Relaxed structures: Im-3m W(110) on P63/mmc SrIn2P2(0001)

8 cells of W(110) on 4 of SrIn2P2(0001), with [3-31] along [1-100]; the film is strained by +4.6% and −1.0% in the plane and −1.2% along its normal. The learned potential PET-MAD placed the film on the substrate, for up to three pairs of terminations. DFT then relaxed up to 6 Å on each side of the interface, with the rest of the substrate held and the rest of the film rigid, and the same atoms of each slab alone.

The strained slab of Im-3m W(110) alone (W48), relaxed in r2SCAN+rVV10:
48
Lattice="0 7.1145 0 -8.2152 0 0 0 0 24" pbc="T T F"
W -2.877 0.091 6.555
W -5.957 0.98 6.555
W -0.823 1.87 6.555
W -3.904 2.759 6.555
W -6.984 3.648 6.555
W -1.85 4.538 6.555
W -4.931 5.427 6.555
W -8.011 6.316 6.555
W -4.419 0.536 8.682
W -7.5 1.425 8.682
W -2.365 2.315 8.682
W -5.446 3.204 8.682
W -0.311 4.093 8.682
W -3.392 4.983 8.682
W -6.473 5.872 8.682
W -1.338 6.761 8.682
W -2.879 0.092 10.897
W -5.96 0.981 10.897
W -0.826 1.871 10.897
W -3.906 2.76 10.897
W -6.987 3.649 10.897
W -1.852 4.538 10.897
W -4.933 5.428 10.897
W -8.014 6.317 10.897
W -4.42 0.537 13.104
W -7.5 1.426 13.104
W -2.366 2.316 13.104
W -5.447 3.205 13.104
W -0.312 4.094 13.104
W -3.393 4.984 13.104
W -6.474 5.873 13.104
W -1.339 6.762 13.104
W -2.878 0.09 15.309
W -5.959 0.98 15.309
W -0.824 1.869 15.309
W -3.905 2.758 15.309
W -6.985 3.648 15.309
W -1.851 4.537 15.309
W -4.932 5.426 15.309
W -8.012 6.316 15.309
W -4.414 0.53 17.422
W -7.495 1.419 17.422
W -2.36 2.308 17.422
W -5.441 3.198 17.422
W -0.307 4.087 17.422
W -3.387 4.976 17.422
W -6.468 5.866 17.422
W -1.333 6.755 17.422
